Relaxed structures from a DFT study of the gas-phase reaction MoO2Br2 + Si(OH)(CH3)(OSiH3)2 → MoO2(OSi(CH3)(OSiH3)2)Br + HBr; second reactant: a molecular model of a silanol beside a methyl, surface modeled: a low-k organosilicate

They can include metastable forms and fragments. Learned potentials proposed many of the starting structures.

A free molecule (1 Br, 1 C, 9 H, 1 Mo, 5 O and 3 Si atoms, singlet), relaxed in ωB97X-D3(BJ):
20
pbc="F F F"
Mo 0.687 -2.201 0.931
Br 2.966 -2.668 0.342
C 1.005 2.322 1.266
H 0.497 2.573 2.21
H 0.882 3.168 0.572
H 2.079 2.193 1.469
Si 0.299 0.793 0.539
O 0.491 -0.484 1.598
O 1.103 0.315 -0.794
Si 0.857 -0.09 -2.376
H 1.449 0.978 -3.22
H -0.594 -0.196 -2.655
H 1.539 -1.375 -2.643
O -1.282 0.947 0.221
Si -2.662 0.044 0.213
H -2.884 -0.523 -1.136
H -3.786 0.938 0.58
H -2.545 -1.049 1.211
O 0.188 -3.29 2.081
O -0.291 -2.395 -0.409

The reactants' complex (2 Br, 1 C, 10 H, 1 Mo, 5 O and 3 Si atoms, singlet), relaxed in ωB97X-D3(BJ):
22
pbc="F F F"
Mo 0.458 -2.637 0.462
Br 2.828 -2.223 0.332
Br -0.816 -2.879 2.532
O -0.378 -1.87 -0.757
O 0.44 -4.232 0.019
C 0.842 2.433 1.444
H 0.676 3.351 0.86
H 0.273 2.525 2.383
H 1.913 2.366 1.688
Si 0.303 0.963 0.477
O 0.536 -0.423 1.409
H 0.124 -0.429 2.282
O 1.217 0.745 -0.83
Si 1.173 0.303 -2.416
H -0.223 0.333 -2.914
H 1.753 -1.049 -2.579
H 1.99 1.285 -3.172
O -1.269 1.081 0.115
Si -2.645 0.257 -0.26
H -3.78 1.182 -0.02
H -2.78 -0.924 0.627
H -2.634 -0.158 -1.68
